Relaxed structures from a DFT study of In on Sn's site in free-standing monolayer SnS (puckered)

They can include metastable forms and reference structures, such as a clean host or a free molecule. Learned potentials proposed many of the starting structures, and made any amorphous part.

A slab (InS50Sn49, charge +1), relaxed in rev-vdW-DF2:
100
Lattice="20.2639 0 0 0 21.2164 0 0 0 19" pbc="T T F"
S 2.029 2.52 7.773
Sn 4.115 4.341 7.934
Sn 20.206 4.339 7.938
Sn 4.068 0.042 8.079
Sn 20.25 0.041 8.078
Sn 8.146 4.307 8.098
Sn 12.159 4.283 8.142
Sn 16.173 4.306 8.097
Sn 0.012 8.582 8.119
Sn 4.042 8.584 8.12
Sn 8.116 0.044 8.158
Sn 12.159 0.024 8.184
Sn 16.202 0.044 8.157
Sn 8.116 8.564 8.198
Sn 12.159 8.579 8.187
Sn 16.203 8.563 8.196
Sn 0 12.806 8.198
Sn 4.056 12.806 8.198
Sn 8.087 12.813 8.242
Sn 16.231 12.812 8.242
Sn 4.059 17.021 8.189
Sn 20.259 17.02 8.19
Sn 12.158 12.78 8.321
Sn 8.12 17.021 8.256
Sn 12.159 17.04 8.264
Sn 16.198 17.021 8.256
S 6.11 2.527 8.428
S 18.208 2.525 8.428
S 2.028 6.766 8.43
S 10.134 2.495 8.534
S 14.184 2.494 8.534
S 6.044 6.728 8.48
S 18.276 6.725 8.48
S 2.028 19.48 8.479
S 10.147 6.784 8.557
S 14.172 6.785 8.556
S 2.028 11.002 8.558
S 6.091 11.001 8.591
S 10.097 10.962 8.63
S 14.222 10.96 8.628
S 18.229 11.002 8.59
S 2.028 15.225 8.583
S 6.095 15.225 8.615
S 18.224 15.225 8.615
S 6.068 19.475 8.572
S 10.132 19.454 8.603
S 14.184 19.452 8.602
S 18.251 19.475 8.573
S 10.151 15.21 8.661
S 14.167 15.211 8.661
In 2.031 2.361 10.277
S 0.153 0.591 10.644
S 3.904 0.591 10.646
S 0.229 4.359 10.558
S 3.833 4.367 10.555
S 8.073 0.407 10.716
S 16.243 0.405 10.715
S 12.159 4.607 10.712
S 8.112 4.659 10.679
S 16.206 4.66 10.677
S 0.017 8.856 10.701
S 4.038 8.855 10.702
S 12.158 0.389 10.752
S 8.009 8.758 10.799
S 16.311 8.758 10.797
S 12.158 8.876 10.785
S 0.008 13.103 10.774
S 4.048 13.104 10.774
S 8.097 13.109 10.825
S 16.221 13.109 10.825
S 0.016 17.378 10.755
S 4.04 17.377 10.754
S 8.086 17.373 10.832
S 12.158 17.381 10.835
S 16.232 17.374 10.832
S 12.16 13.032 10.906
Sn 6.051 2.266 11.021
Sn 18.268 2.262 11.02
Sn 2.028 6.349 10.991
Sn 6.174 6.508 11.029
Sn 18.139 6.512 11.03
Sn 10.116 2.173 11.112
Sn 14.2 2.173 11.111
Sn 10.163 6.408 11.121
Sn 14.154 6.408 11.12
Sn 2.027 10.655 11.129
Sn 2.027 19.222 11.071
Sn 6.081 19.154 11.14
Sn 18.238 19.155 11.14
Sn 10.12 10.639 11.184
Sn 14.192 10.641 11.182
Sn 6.019 10.657 11.154
Sn 18.3 10.659 11.153
Sn 2.028 14.921 11.158
Sn 6.06 14.907 11.188
Sn 10.118 14.886 11.226
Sn 14.2 14.887 11.227
Sn 18.258 14.906 11.187
Sn 10.136 19.184 11.182
Sn 14.183 19.184 11.181

A slab (InS98Sn97, charge +1), relaxed in r2SCAN+rVV10:
196
Lattice="27.7113 0 0 0 30.4743 0 0 0 19" pbc="T T F"
S 2.025 2.713 7.739
Sn 4.085 4.451 7.821
Sn 7.993 4.364 8.017
Sn 27.67 4.454 7.968
Sn 3.953 0.034 8.092
Sn 23.732 -0.003 8.14
Sn 11.904 4.346 8.114
Sn 15.833 4.338 8.144
Sn 19.766 4.347 8.138
Sn 23.694 4.429 8.107
Sn 0.02 8.762 8.134
Sn 3.972 8.761 8.105
Sn 7.953 8.751 8.141
Sn 27.661 30.442 8.053
Sn 7.909 30.47 8.138
Sn 11.903 8.739 8.159
Sn 15.826 8.731 8.186
Sn 23.733 8.727 8.198
Sn 19.742 8.766 8.192
Sn 0.007 13.084 8.216
Sn 3.976 13.087 8.196
Sn 7.927 13.077 8.218
Sn 11.873 13.074 8.247
Sn 3.962 17.406 8.246
Sn 3.958 21.741 8.247
Sn 27.707 21.737 8.248
Sn 3.954 26.089 8.204
Sn 7.9 26.114 8.245
Sn 11.865 26.117 8.249
Sn 15.832 26.096 8.247
Sn 19.795 26.101 8.244
Sn 23.753 26.099 8.229
Sn 27.708 26.081 8.197
Sn 11.873 30.437 8.161
Sn 15.83 30.441 8.176
Sn 19.788 30.447 8.171
Sn 19.816 13.041 8.292
Sn 15.824 13.095 8.258
Sn 23.765 13.073 8.254
Sn -0.002 17.405 8.251
Sn 7.926 17.416 8.258
Sn 11.881 17.415 8.28
Sn 15.858 17.381 8.308
Sn 19.804 17.404 8.298
Sn 23.75 17.407 8.279
Sn 7.919 21.75 8.267
Sn 11.887 21.748 8.286
Sn 23.748 21.743 8.27
Sn 15.84 21.76 8.293
Sn 19.793 21.751 8.29
S 5.981 2.659 8.405
S 9.917 2.61 8.529
S 25.688 2.715 8.46
S 1.98 6.986 8.463
S 5.946 6.999 8.487
S 9.923 7.004 8.545
S 1.97 28.782 8.537
S 13.861 2.601 8.57
S 17.809 2.601 8.579
S 21.774 2.649 8.573
S 13.864 6.984 8.587
S 17.801 6.998 8.613
S 21.725 7.043 8.603
S 25.794 6.951 8.559
S 1.993 11.341 8.605
S 5.946 11.328 8.609
S 9.891 11.316 8.643
S 25.729 11.327 8.641
S 9.874 28.724 8.622
S 13.85 28.709 8.635
S 17.82 28.72 8.636
S 21.778 28.724 8.615
S 25.733 28.742 8.597
S 5.881 28.792 8.636
S 21.839 11.245 8.677
S 13.854 11.345 8.669
S 17.809 11.354 8.684
S 17.852 15.62 8.724
S 1.976 15.658 8.667
S 5.946 15.673 8.672
S 9.902 15.676 8.695
S 13.86 15.666 8.715
S 21.771 15.664 8.721
S 25.73 15.659 8.687
S 1.977 20.005 8.683
S 5.938 20.01 8.691
S 9.902 20.017 8.712
S 13.866 20.01 8.721
S 17.814 20.021 8.731
S 21.772 20.008 8.721
S 25.727 20.004 8.698
S 1.976 24.359 8.653
S 5.929 24.367 8.674
S 9.868 24.393 8.696
S 13.842 24.378 8.701
S 17.819 24.367 8.702
S 21.785 24.376 8.697
S 25.734 24.364 8.669
In 1.906 2.367 10.186
S 3.923 4.673 10.412
S 7.869 0.506 10.647
S 0.061 0.647 10.561
S 3.798 0.771 10.615
S 0.38 4.396 10.565
S 7.934 4.811 10.554
S 11.877 4.793 10.645
S 3.963 9.117 10.648
S 15.829 0.444 10.699
S 11.858 0.45 10.683
S 19.808 0.455 10.696
S 23.778 0.483 10.653
S 15.822 4.779 10.678
S 19.755 4.787 10.671
S 23.709 4.914 10.653
S 7.896 9.091 10.691
S 11.869 9.127 10.706
S 15.817 9.14 10.727
S 0.04 9.154 10.676
S 19.767 9.17 10.745
S 3.968 13.479 10.736
S 0.014 26.594 10.717
S 3.928 26.592 10.724
S 23.867 9.005 10.773
S 19.852 13.413 10.834
S 0.007 13.465 10.757
S 7.914 13.474 10.756
S 11.862 13.475 10.786
S 15.832 13.486 10.803
S 23.767 13.481 10.79
S 0.004 17.826 10.785
S 3.955 17.825 10.781
S 7.915 17.837 10.795
S 11.878 17.836 10.816
S 15.853 17.813 10.838
S 19.796 17.836 10.831
S 23.76 17.827 10.814
S 0.002 22.192 10.778
S 3.949 22.193 10.778
S 7.905 22.199 10.799
S 11.867 22.209 10.815
S 15.831 22.213 10.823
S 19.803 22.205 10.821
S 23.763 22.199 10.8
S 7.866 26.613 10.776
S 11.848 26.59 10.776
S 15.835 26.572 10.773
S 19.81 26.581 10.769
S 23.782 26.597 10.758
Sn 25.727 2.299 11.002
Sn 5.94 2.352 10.973
Sn 2.045 6.438 10.969
Sn 5.939 6.481 10.984
Sn 9.882 2.198 11.074
Sn 13.845 2.18 11.11
Sn 17.809 2.179 11.119
Sn 21.779 2.187 11.104
Sn 9.917 6.542 11.071
Sn 13.847 6.521 11.116
Sn 17.772 6.516 11.136
Sn 21.662 6.552 11.13
Sn 25.527 6.768 11.071
Sn 5.934 10.848 11.132
Sn 2.022 10.877 11.133
Sn 25.739 28.324 11.132
Sn 1.964 28.356 11.081
Sn 9.881 10.843 11.165
Sn 13.835 10.865 11.191
Sn 17.763 10.885 11.212
Sn 21.741 10.862 11.191
Sn 25.809 10.889 11.162
Sn 1.994 15.212 11.196
Sn 5.943 15.215 11.201
Sn 9.884 15.213 11.222
Sn 13.838 15.215 11.245
Sn 17.835 15.183 11.249
Sn 21.802 15.216 11.248
Sn 25.75 15.22 11.218
Sn 1.982 19.567 11.216
Sn 5.933 19.567 11.223
Sn 9.893 19.572 11.242
Sn 25.742 19.568 11.23
Sn 1.977 23.937 11.191
Sn 5.922 23.931 11.206
Sn 9.885 23.938 11.225
Sn 17.816 23.948 11.235
Sn 21.781 23.938 11.229
Sn 25.742 23.932 11.203
Sn 13.85 23.952 11.234
Sn 5.905 28.326 11.156
Sn 9.877 28.346 11.163
Sn 13.848 28.312 11.177
Sn 17.817 28.308 11.177
Sn 21.783 28.333 11.157
Sn 13.864 19.562 11.25
Sn 17.82 19.574 11.261
Sn 21.781 19.572 11.252

A slab (InS50Sn49, net moment 1 μB), relaxed in rev-vdW-DF2:
100
Lattice="20.2639 0 0 0 21.2164 0 0 0 19" pbc="T T F"
Sn 16.205 0.041 8.045
Sn 20.256 0.047 8.049
Sn 4.061 4.292 7.966
Sn 8.11 4.292 8.032
Sn 12.159 4.296 8.049
Sn 16.209 4.29 8.026
Sn 20.255 4.293 7.965
Sn 0 8.544 8.035
Sn 4.053 8.545 8.037
Sn 4.061 0.048 8.054
Sn 8.11 0.04 8.05
Sn 12.157 0.041 8.06
S 2.026 2.503 8.111
Sn 8.105 8.545 8.072
Sn 12.157 8.547 8.065
Sn 16.21 8.547 8.069
Sn -0.001 12.787 8.072
Sn 4.053 12.787 8.072
Sn 8.104 12.786 8.081
Sn 12.159 12.787 8.106
Sn 16.212 12.787 8.082
Sn -0.002 17.023 8.07
Sn 4.054 17.022 8.07
Sn 8.106 17.025 8.086
Sn 12.158 17.018 8.083
Sn 16.21 17.024 8.085
S 6.084 2.491 8.393
S 10.132 2.498 8.423
S 14.185 2.497 8.419
S 18.233 2.491 8.388
S 2.027 6.74 8.386
S 6.077 6.744 8.412
S 10.134 6.746 8.431
S 14.183 6.749 8.428
S 18.24 6.746 8.408
S 2.027 10.987 8.435
S 6.08 10.987 8.446
S 18.236 10.988 8.445
S 2.026 15.225 8.448
S 2.026 19.471 8.422
S 6.089 19.455 8.43
S 10.136 19.46 8.447
S 14.18 19.46 8.444
S 18.228 19.454 8.424
S 10.128 10.981 8.46
S 14.189 10.98 8.46
S 6.082 15.224 8.455
S 10.136 15.217 8.464
S 14.181 15.217 8.466
S 18.235 15.224 8.454
S -0.001 0.39 10.624
S 4.057 0.391 10.629
S 8.104 0.379 10.616
S 12.159 0.383 10.625
S 16.214 0.376 10.611
S 0.05 4.55 10.561
S 4 4.552 10.561
S 8.098 4.622 10.601
S 12.16 4.616 10.617
S 16.218 4.623 10.595
S 0.005 8.85 10.608
S 4.049 8.849 10.61
S 8.09 8.839 10.647
S 16.228 8.838 10.644
S 12.158 8.856 10.639
S 0.002 13.103 10.642
S 4.05 13.103 10.642
S 0.002 17.358 10.636
S 4.051 17.358 10.636
In 2.028 2.215 10.708
S 8.101 13.102 10.653
S 12.159 13.094 10.677
S 16.216 13.101 10.654
S 8.104 17.352 10.654
S 12.159 17.35 10.652
S 16.213 17.353 10.652
Sn 6.075 2.181 10.971
Sn 10.129 2.176 10.994
Sn 14.19 2.175 10.99
Sn 18.246 2.178 10.966
Sn 2.024 6.387 10.952
Sn 6.057 6.389 10.97
Sn 10.13 6.411 10.997
Sn 14.187 6.413 10.994
Sn 18.257 6.39 10.966
Sn 2.026 10.645 11.001
Sn 6.067 10.647 11.012
Sn 10.123 10.645 11.025
Sn 14.193 10.644 11.024
Sn 18.25 10.647 11.01
Sn 2.026 14.904 11.017
Sn 6.075 14.901 11.024
Sn 10.129 14.898 11.033
Sn 14.188 14.899 11.035
Sn 18.241 14.902 11.023
Sn 10.132 19.149 11.019
Sn 14.186 19.15 11.016
Sn 2.026 19.168 10.998
Sn 6.073 19.16 11.004
Sn 18.244 19.163 10.998

A slab (InS98Sn97, net moment 1 μB), relaxed in r2SCAN+rVV10:
196
Lattice="27.7113 0 0 0 30.4743 0 0 0 19" pbc="T T F"
Sn 7.929 4.347 8.023
Sn 23.741 4.347 8.027
Sn 3.986 4.366 7.951
Sn 27.682 4.365 7.953
Sn -0.002 8.709 8.041
Sn 3.96 8.71 8.04
Sn 7.924 30.458 8.046
Sn 23.745 30.458 8.049
Sn 3.973 -0.001 8.054
Sn 27.697 -0.001 8.055
Sn 15.836 4.35 8.063
Sn 11.882 4.351 8.054
Sn 19.79 4.351 8.062
Sn 7.918 8.71 8.067
Sn 11.881 8.71 8.067
Sn 15.836 8.709 8.073
Sn 19.79 8.71 8.07
Sn 23.751 8.71 8.07
Sn -0.001 13.06 8.07
Sn 3.959 13.06 8.069
Sn 7.918 13.057 8.078
Sn 11.874 13.057 8.086
Sn 15.835 13.061 8.087
Sn 19.797 13.056 8.087
Sn 23.753 13.058 8.079
Sn -0.001 17.411 8.079
Sn 3.959 17.411 8.078
Sn 7.918 17.411 8.082
Sn 11.876 17.409 8.087
Sn 15.835 17.408 8.09
Sn 19.795 17.41 8.089
Sn 23.752 17.411 8.084
Sn 0 21.765 8.08
Sn 3.958 21.766 8.079
Sn 7.918 21.765 8.082
Sn 11.877 21.763 8.086
Sn 15.835 21.762 8.088
Sn 19.794 21.763 8.088
Sn 23.752 21.765 8.084
Sn 0 26.12 8.074
Sn 3.958 26.12 8.073
Sn 7.917 26.118 8.076
Sn 11.877 26.113 8.078
Sn 15.835 26.112 8.081
Sn 19.793 26.113 8.08
Sn 23.753 26.118 8.078
Sn 11.88 30.463 8.06
Sn 15.835 30.467 8.068
Sn 19.79 30.464 8.065
S 1.979 2.644 8.184
S 5.95 2.614 8.435
S 25.72 2.614 8.438
S 1.979 6.963 8.438
S 9.903 2.614 8.474
S 13.858 2.613 8.491
S 17.814 2.613 8.493
S 21.768 2.613 8.479
S 5.935 6.969 8.471
S 9.901 6.975 8.483
S 13.858 6.972 8.496
S 17.813 6.972 8.498
S 21.769 6.975 8.487
S 25.735 6.969 8.473
S 1.979 11.323 8.489
S 5.938 11.32 8.497
S 9.893 11.316 8.508
S 13.856 11.324 8.512
S 17.815 11.324 8.513
S 21.777 11.316 8.51
S 25.732 11.32 8.498
S 1.979 15.674 8.504
S 5.939 15.674 8.508
S 9.896 15.673 8.514
S 13.854 15.671 8.517
S 17.816 15.671 8.518
S 21.774 15.673 8.516
S 25.732 15.674 8.509
S 1.979 20.029 8.509
S 5.938 20.029 8.51
S 9.896 20.028 8.515
S 13.855 20.025 8.518
S 17.815 20.025 8.519
S 21.774 20.028 8.517
S 25.732 20.029 8.512
S 1.979 24.383 8.506
S 5.936 24.384 8.507
S 9.896 24.38 8.511
S 13.856 24.376 8.515
S 17.814 24.376 8.516
S 21.774 24.38 8.514
S 25.734 24.384 8.508
S 5.944 28.726 8.489
S 9.903 28.726 8.494
S 13.858 28.73 8.501
S 17.812 28.73 8.503
S 21.767 28.725 8.497
S 25.726 28.725 8.491
S 1.979 28.75 8.483
S 0.039 4.72 10.511
S 3.919 4.72 10.509
S 7.917 0.442 10.571
S 11.875 0.44 10.588
S 15.834 0.44 10.596
S 19.795 0.439 10.593
S 23.754 0.44 10.574
S 3.965 0.477 10.585
S 27.706 0.477 10.587
S 7.914 4.791 10.555
S 11.874 4.791 10.584
S 15.835 4.789 10.594
S 19.796 4.79 10.592
S 23.755 4.792 10.559
S 0.006 9.131 10.575
S 3.953 9.131 10.574
S 7.907 9.126 10.602
S 11.874 9.139 10.601
S 15.835 9.142 10.606
S 19.796 9.14 10.604
S 23.764 9.127 10.605
S 0.002 13.493 10.601
S 3.957 13.493 10.601
S 7.914 13.491 10.609
S 11.872 13.492 10.616
S 15.835 13.495 10.618
S 19.798 13.492 10.618
S 23.757 13.492 10.611
S 0.001 17.85 10.609
S 3.958 17.85 10.608
S 11.874 17.849 10.618
S 15.835 17.847 10.62
S 19.796 17.849 10.619
S 7.915 17.85 10.613
S 23.755 17.85 10.615
S 0.002 22.208 10.61
S 3.958 22.208 10.61
S 7.914 22.207 10.612
S 11.875 22.204 10.617
S 15.835 22.202 10.619
S 19.795 22.204 10.618
S 23.756 22.208 10.614
S 0.004 26.573 10.601
S 3.956 26.573 10.6
S 7.916 26.565 10.606
S 11.876 26.56 10.607
S 15.834 26.559 10.61
S 19.794 26.56 10.609
S 23.755 26.564 10.608
In 1.98 2.208 10.704
Sn 5.942 2.197 10.978
Sn 9.893 2.175 11.006
Sn 13.854 2.176 11.022
Sn 17.815 2.176 11.024
Sn 21.778 2.173 11.011
Sn 25.729 2.195 10.981
Sn 1.979 6.484 10.961
Sn 5.91 6.483 10.988
Sn 9.893 6.526 11.01
Sn 13.854 6.524 11.024
Sn 17.815 6.524 11.027
Sn 21.777 6.527 11.015
Sn 25.759 6.483 10.99
Sn 1.98 10.865 11.017
Sn 5.927 10.864 11.024
Sn 9.888 10.867 11.036
Sn 13.853 10.875 11.04
Sn 17.816 10.875 11.041
Sn 21.782 10.867 11.038
Sn 25.743 10.865 11.026
Sn 1.98 15.229 11.034
Sn 5.935 15.228 11.037
Sn 9.892 15.228 11.044
Sn 13.852 15.229 11.047
Sn 17.817 15.229 11.048
Sn 21.779 15.228 11.045
Sn 25.736 15.228 11.039
Sn 1.98 19.586 11.039
Sn 5.936 19.587 11.04
Sn 9.894 19.586 11.045
Sn 13.855 19.584 11.048
Sn 17.815 19.585 11.049
Sn 21.776 19.586 11.046
Sn 25.734 19.587 11.042
Sn 1.98 23.947 11.036
Sn 5.936 23.945 11.037
Sn 9.896 23.942 11.041
Sn 13.855 23.94 11.045
Sn 17.814 23.94 11.046
Sn 21.774 23.942 11.043
Sn 25.735 23.945 11.038
Sn 1.98 28.319 11.016
Sn 5.939 28.306 11.023
Sn 9.897 28.301 11.027
Sn 13.855 28.296 11.033
Sn 17.814 28.296 11.034
Sn 21.773 28.3 11.03
Sn 25.732 28.306 11.025

A slab (InS50Sn49, charge -1), relaxed in rev-vdW-DF2:
100
Lattice="20.2639 0 0 0 21.2164 0 0 0 19" pbc="T T F"
Sn 8.1 0.023 7.805
Sn 12.158 0.046 7.803
Sn 16.217 0.023 7.806
Sn 8.073 4.277 7.836
Sn 12.158 4.29 7.815
Sn 16.243 4.277 7.837
Sn 0.003 8.495 7.823
Sn 4.049 8.495 7.822
Sn 8.09 8.524 7.806
Sn 12.158 8.527 7.801
Sn 16.226 8.524 7.806
Sn 0.005 12.775 7.807
Sn 4.047 12.775 7.806
Sn 8.102 12.768 7.786
Sn 12.158 12.783 7.772
Sn 16.213 12.768 7.786
Sn 0.003 17.041 7.815
Sn 4.049 17.041 7.816
Sn 8.096 17.025 7.783
Sn 12.158 16.982 7.764
Sn 16.219 17.025 7.783
Sn 0.016 0.07 7.878
Sn 4.035 0.069 7.876
Sn 0.083 4.175 7.868
Sn 3.969 4.175 7.868
S 10.143 15.187 8.133
S 14.174 15.187 8.134
S 6.071 2.459 8.23
S 10.127 2.499 8.183
S 14.189 2.5 8.184
S 18.245 2.459 8.23
S 2.026 6.71 8.218
S 6.082 6.733 8.196
S 10.129 6.731 8.176
S 14.187 6.731 8.176
S 18.234 6.733 8.197
S 2.026 10.98 8.181
S 6.068 10.975 8.17
S 10.122 10.977 8.154
S 14.194 10.977 8.154
S 18.248 10.975 8.171
S 2.026 15.229 8.178
S 6.067 15.23 8.16
S 18.248 15.23 8.161
S 6.116 19.421 8.163
S 18.201 19.422 8.163
S 2.025 19.467 8.218
S 10.143 19.459 8.162
S 14.173 19.459 8.162
S 2.027 2.416 8.37
S 8.097 13.105 10.347
S 12.158 13.087 10.333
S 16.219 13.105 10.347
S 8.145 17.297 10.338
S 12.158 17.309 10.328
S 16.173 17.299 10.338
S 4.164 0.229 10.432
S 20.155 0.231 10.433
S 8.131 0.343 10.375
S 16.185 0.343 10.376
S 12.158 0.371 10.367
S 4.072 4.619 10.422
S 8.109 4.615 10.396
S 12.158 4.619 10.381
S 16.207 4.615 10.396
S 20.245 4.619 10.422
S 0 8.862 10.384
S 4.052 8.862 10.384
S 8.113 8.873 10.367
S 12.158 8.871 10.36
S 16.203 8.873 10.368
S 4.055 13.111 10.37
S 20.261 13.111 10.37
S 0 17.347 10.381
S 4.05 17.348 10.381
Sn 10.136 2.16 10.745
Sn 14.18 2.159 10.745
Sn 10.122 6.413 10.743
Sn 14.194 6.413 10.743
Sn 2.026 10.652 10.746
Sn 6.082 10.656 10.737
Sn 10.136 10.675 10.722
Sn 14.18 10.675 10.722
Sn 18.234 10.656 10.738
Sn 2.026 14.905 10.741
Sn 6.084 14.918 10.727
Sn 10.127 14.907 10.706
Sn 14.188 14.907 10.706
Sn 18.232 14.916 10.727
Sn 10.123 19.097 10.724
Sn 14.192 19.097 10.725
Sn 6.044 19.191 10.744
Sn 18.267 19.185 10.744
Sn 6.068 2.089 10.79
Sn 18.248 2.088 10.79
Sn 2.026 6.373 10.787
Sn 6.064 6.399 10.766
Sn 18.253 6.399 10.766
Sn 2.024 19.156 10.78
In 2.027 2.171 11.236

A slab (InS98Sn97, charge -1), relaxed in r2SCAN+rVV10:
196
Lattice="27.7113 0 0 0 30.4743 0 0 0 19" pbc="T T F"
Sn 15.833 -0.002 7.793
Sn 7.863 4.309 7.842
Sn 11.854 4.345 7.812
Sn 19.812 4.346 7.809
Sn 23.802 4.309 7.84
Sn 15.833 4.354 7.804
Sn 0.011 8.658 7.824
Sn 3.946 8.658 7.824
Sn 7.891 8.686 7.816
Sn 11.856 8.697 7.809
Sn 15.834 8.704 7.804
Sn 19.812 8.696 7.806
Sn 23.776 8.687 7.813
Sn 0.005 13.056 7.809
Sn 3.954 13.057 7.81
Sn 7.909 13.061 7.805
Sn 11.87 13.065 7.798
Sn 15.834 13.064 7.797
Sn 19.798 13.065 7.796
Sn 23.761 13.059 7.802
Sn 0.003 17.432 7.805
Sn 3.957 17.432 7.805
Sn 7.913 17.427 7.798
Sn 11.872 17.42 7.79
Sn 15.835 17.419 7.786
Sn 19.798 17.419 7.788
Sn 23.758 17.425 7.796
Sn 15.837 21.746 7.774
Sn 0.003 21.795 7.803
Sn 3.958 21.794 7.805
Sn 7.915 21.784 7.791
Sn 11.878 21.762 7.777
Sn 19.795 21.763 7.778
Sn 23.757 21.784 7.789
Sn 3.959 26.147 7.812
Sn 7.93 26.112 7.787
Sn 11.883 26.088 7.772
Sn 15.836 26.102 7.777
Sn 19.789 26.094 7.771
Sn 23.748 26.12 7.782
Sn 0.003 26.151 7.813
Sn 7.922 30.422 7.801
Sn 23.75 30.425 7.795
Sn 11.873 30.461 7.798
Sn 19.794 30.463 7.795
Sn 0.079 4.2 7.866
Sn 3.874 4.2 7.862
Sn 0.003 30.47 7.874
Sn 3.96 30.46 7.874
S 9.888 2.606 8.242
S 13.853 2.621 8.227
S 17.814 2.621 8.226
S 21.778 2.607 8.239
S 9.883 6.96 8.238
S 13.849 6.973 8.231
S 17.818 6.973 8.23
S 21.784 6.96 8.236
S 1.979 11.329 8.242
S 5.934 11.329 8.237
S 9.894 11.334 8.23
S 13.853 11.33 8.222
S 17.815 11.33 8.222
S 21.774 11.334 8.227
S 25.736 11.328 8.236
S 1.98 15.695 8.231
S 5.934 15.693 8.228
S 9.891 15.686 8.221
S 13.852 15.684 8.217
S 17.818 15.683 8.216
S 21.78 15.685 8.22
S 25.737 15.692 8.227
S 1.98 20.049 8.228
S 5.934 20.045 8.223
S 9.891 20.035 8.212
S 13.859 20.01 8.208
S 17.817 20.012 8.208
S 21.781 20.035 8.211
S 25.737 20.046 8.221
S 9.927 24.343 8.198
S 1.98 24.395 8.234
S 5.937 24.388 8.219
S 13.871 24.355 8.201
S 17.804 24.358 8.201
S 21.75 24.352 8.197
S 25.735 24.391 8.216
S 5.988 28.662 8.21
S 9.925 28.704 8.221
S 13.861 28.73 8.209
S 17.807 28.731 8.208
S 21.744 28.707 8.216
S 25.685 28.669 8.205
S 5.926 2.545 8.293
S 25.739 2.545 8.292
S 1.979 6.937 8.275
S 5.935 6.955 8.256
S 25.731 6.956 8.255
S 1.979 28.712 8.266
S 1.977 2.504 8.423
S 7.953 0.377 10.335
S 11.886 0.425 10.326
S 15.834 0.433 10.322
S 19.78 0.428 10.323
S 23.709 0.379 10.329
S 11.871 4.789 10.339
S 15.834 4.798 10.331
S 19.796 4.79 10.337
S -0.001 9.148 10.348
S 3.957 9.147 10.348
S 7.92 9.158 10.34
S 11.872 9.152 10.333
S 15.834 9.154 10.33
S 19.796 9.153 10.331
S 23.749 9.157 10.337
S 0 13.516 10.335
S 3.958 13.517 10.336
S 7.915 13.514 10.331
S 11.876 13.515 10.325
S 15.835 13.512 10.323
S 19.794 13.514 10.323
S 23.754 13.513 10.328
S 0 17.874 10.332
S 3.959 17.875 10.333
S 7.916 17.87 10.325
S 11.871 17.86 10.317
S 15.837 17.852 10.315
S 19.801 17.86 10.316
S 23.755 17.869 10.323
S 3.96 22.223 10.332
S 7.922 22.217 10.318
S 11.889 22.189 10.305
S 15.838 22.181 10.303
S 19.787 22.192 10.306
S 23.752 22.22 10.315
S 27.707 22.225 10.331
S 7.958 26.502 10.308
S 11.902 26.524 10.3
S 15.837 26.543 10.304
S 19.77 26.528 10.299
S 23.715 26.514 10.303
S 3.969 26.559 10.342
S 27.704 26.566 10.342
S 4.057 0.25 10.395
S 27.607 0.253 10.397
S 3.968 4.771 10.377
S 7.909 4.772 10.363
S 23.756 4.773 10.36
S 27.698 4.767 10.382
Sn 13.85 10.886 10.75
Sn 17.818 10.887 10.749
Sn 9.894 15.249 10.75
Sn 17.815 15.249 10.745
Sn 21.776 15.248 10.748
Sn 13.856 15.25 10.746
Sn 9.897 19.608 10.742
Sn 13.856 19.594 10.739
Sn 17.816 19.593 10.739
Sn 21.775 19.607 10.74
Sn 25.732 19.614 10.749
Sn 13.86 23.923 10.732
Sn 17.813 23.925 10.732
Sn 9.903 23.954 10.732
Sn 21.77 23.955 10.73
Sn 25.727 23.977 10.746
Sn 9.897 28.237 10.749
Sn 21.773 28.247 10.745
Sn 13.857 28.276 10.735
Sn 17.814 28.279 10.734
Sn 5.912 2.041 10.815
Sn 25.751 2.042 10.814
Sn 9.89 2.141 10.765
Sn 21.776 2.143 10.762
Sn 13.852 2.166 10.752
Sn 17.814 2.168 10.751
Sn 1.976 6.465 10.808
Sn 5.915 6.496 10.788
Sn 9.872 6.511 10.766
Sn 13.847 6.525 10.758
Sn 17.821 6.526 10.757
Sn 21.794 6.512 10.764
Sn 25.751 6.494 10.786
Sn 1.978 10.872 10.77
Sn 5.93 10.878 10.766
Sn 9.89 10.889 10.759
Sn 21.779 10.888 10.756
Sn 25.737 10.877 10.765
Sn 25.733 15.249 10.755
Sn 1.979 15.25 10.759
Sn 5.936 15.251 10.756
Sn 1.98 19.616 10.755
Sn 5.939 19.614 10.751
Sn 1.979 23.966 10.758
Sn 5.946 23.973 10.75
Sn 1.983 28.312 10.796
Sn 5.926 28.325 10.758
Sn 25.747 28.337 10.753
In 1.978 2.137 11.229
